Relaxed structures from a DFT study of the aqueous cleavage of the Si-O bond of Si(OH)-O at a corner of the cube Si8O12, whose other corners bear H (a cluster model of SiO2) by HF with H3O⁺; 3 further explicit waters, its parts already together

They can include metastable forms and fragments. Learned potentials proposed many of the starting structures.

The reactants' complex (1 F, 18 H, 17 O and 8 Si atoms, charge +1, singlet), relaxed in B3LYP-D4 in a continuum of water:
44
pbc="F F F"
O -0.823 -0.915 3.185
Si -0.644 -1.082 1.591
O -1.122 -2.581 1.186
Si -1.426 -3.643 -0.015
O -2.471 -2.965 -1.069
Si -2.779 -1.869 -2.234
O -1.65 -1.998 -3.406
Si -0.087 -1.718 -3.784
O 0.85 -2.801 -3.005
Si 1.299 -3.49 -1.596
O -0.033 -3.978 -0.792
O 2.087 -2.379 -0.697
Si 2.08 -0.915 0.018
O 1.767 0.228 -1.107
Si 0.709 0.882 -2.157
O 0.306 -0.216 -3.284
O -0.642 1.33 -1.327
Si -1.994 0.721 -0.609
O -2.685 -0.37 -1.595
O -1.552 0.002 0.779
O 0.908 -0.873 1.146
F -0.103 1.516 3.869
O -1.306 3.079 2.591
O 0.038 3.565 0.347
O 2.406 1.665 3.072
O 2.483 2.965 0.987
H -0.579 -0.032 3.561
H -1.998 -4.867 0.538
H -4.108 -2.094 -2.795
H 0.105 -1.836 -5.227
H 2.172 -4.63 -1.856
H 3.378 -0.652 0.634
H 1.291 2.068 -2.778
H -2.913 1.822 -0.337
H 2.757 0.765 2.98
H -2.184 2.724 2.366
H -0.719 2.294 3.216
H -0.831 3.263 1.727
H -0.079 4.47 0.014
H -0.248 2.969 -0.375
H 1.535 3.206 0.707
H 1.469 1.567 3.385
H 2.885 2.456 0.261
H 2.449 2.349 1.887

The products' complex (1 F, 18 H, 17 O and 8 Si atoms, charge +1, singlet), relaxed in B3LYP-D4 in a continuum of water:
44
pbc="F F F"
O -2.116 1.367 0.321
Si -1.704 -0.04 0.997
O -0.109 -0.251 1.003
Si 1.327 -1.012 1.141
O 1.098 -2.605 0.897
Si 0.443 -3.826 0.034
O 1.116 -3.844 -1.452
Si 1.551 -2.964 -2.756
O 2.554 -1.772 -2.273
Si 2.754 -0.316 -1.57
O 2.321 -0.411 0.002
O 1.798 0.775 -2.316
Si 0.276 1.31 -2.56
O -0.75 0.044 -2.647
Si -1.147 -1.425 -3.236
O 0.217 -2.302 -3.42
O -2.12 -2.157 -2.154
Si -2.39 -2.629 -0.619
O -1.161 -3.569 -0.113
O -2.458 -1.302 0.334
O -0.205 2.216 -1.284
F -2.211 0.037 2.519
O -2.255 3.573 1.976
O 1.529 2.931 0.639
O 0.095 3.144 2.842
O -0.001 1.034 4.31
H -1.472 1.747 -0.344
H 1.902 -0.784 2.465
H 0.684 -5.099 0.706
H 2.223 -3.82 -3.729
H 4.15 0.099 -1.674
H 0.232 2.082 -3.804
H -1.838 -1.318 -4.519
H -3.652 -3.357 -0.534
H -0.726 0.465 4.002
H 0.468 2.514 -0.612
H -2.938 3.495 2.662
H -2.386 2.8 1.379
H 1.969 3.779 0.462
H 2.251 2.283 0.714
H 0.669 3.021 2.023
H -0.875 3.33 2.524
H 0.793 0.476 4.272
H 0.092 2.28 3.392

An intermediate (1 F, 18 H, 17 O and 8 Si atoms, charge +1, singlet), relaxed in B3LYP-D4 in a continuum of water:
44
pbc="F F F"
O -0.399 -0.632 2.278
Si -0.511 -0.116 0.556
O -1.412 1.192 0.987
Si -2.103 2.301 -0.01
O -0.943 3.102 -0.84
Si 0.261 3.001 -1.94
O -0.328 2.443 -3.354
Si -1.041 1.223 -4.165
O -2.502 0.909 -3.519
Si -3.376 0.469 -2.214
O -3.159 1.557 -1.013
O -2.961 -1.046 -1.761
Si -1.764 -2.055 -1.287
O -0.552 -2.111 -2.384
Si 0.595 -1.264 -3.181
O -0.104 -0.109 -4.094
O 1.673 -0.579 -2.158
Si 1.934 0.53 -0.993
O 1.479 2.032 -1.435
O 1.142 0.089 0.4
O -1.176 -1.571 0.168
F -0.669 0.372 -1.153
O 0.61 1.054 4.058
O 3.117 -2.055 3.351
O 2.664 0.278 2.591
O 0.612 -2.992 2.737
H 0.147 -3.493 3.428
H -2.836 3.265 0.807
H 0.805 4.342 -2.147
H -1.209 1.613 -5.564
H -4.793 0.464 -2.572
H -2.318 -3.399 -1.14
H 1.321 -2.186 -4.053
H 3.36 0.55 -0.676
H 2.132 0.184 1.748
H 0.329 1.983 4.014
H 0.554 0.801 4.994
H -0.023 -1.549 2.481
H -0.103 0.018 2.98
H 3.811 -2.497 2.835
H 2.014 0.657 3.256
H 2.9 -0.707 2.91
H 2.275 -2.525 3.137
H 0.549 -3.539 1.936

An intermediate (1 F, 18 H, 17 O and 8 Si atoms, charge +1, singlet), relaxed in B3LYP-D4 in a continuum of water:
44
pbc="F F F"
O -0.762 0.465 2.693
Si -0.663 0.561 0.963
O -1.856 1.708 0.885
Si -2.478 2.506 -0.402
O -1.316 3.39 -1.141
Si 0.11 3.355 -1.934
O -0.042 2.491 -3.308
Si -0.396 1.072 -4.026
O -1.902 0.601 -3.622
Si -2.952 0.189 -2.444
O -3.182 1.457 -1.442
O -2.404 -1.13 -1.651
Si -1.196 -1.797 -0.78
O 0.228 -1.797 -1.582
Si 1.358 -0.891 -2.338
O 0.677 -0.065 -3.567
O 2.1 0.147 -1.317
Si 1.908 1.399 -0.286
O 1.311 2.729 -1.018
O 0.962 0.951 0.991
O -1.036 -1.046 0.681
F -0.546 0.731 -0.864
O 2.268 -2.716 1.615
O 2.617 -0.459 2.732
O 0.471 -1.033 4.187
O -0.117 -2.961 2.465
H -0.639 -2.345 1.899
H -3.509 3.425 0.079
H 0.475 4.728 -2.278
H -0.322 1.239 -5.476
H -4.236 -0.15 -3.055
H -1.552 -3.189 -0.505
H 2.372 -1.793 -2.881
H 3.224 1.733 0.259
H 1.412 -0.859 3.911
H 2.507 -1.792 2.013
H 2.286 -2.648 0.642
H 1.296 -2.914 1.907
H -1.638 0.661 3.056
H 2.105 0.196 2.203
H -0.096 -0.342 3.553
H 0.249 -1.919 3.787
H 3.494 -0.08 2.902
H -0.591 -3.808 2.495
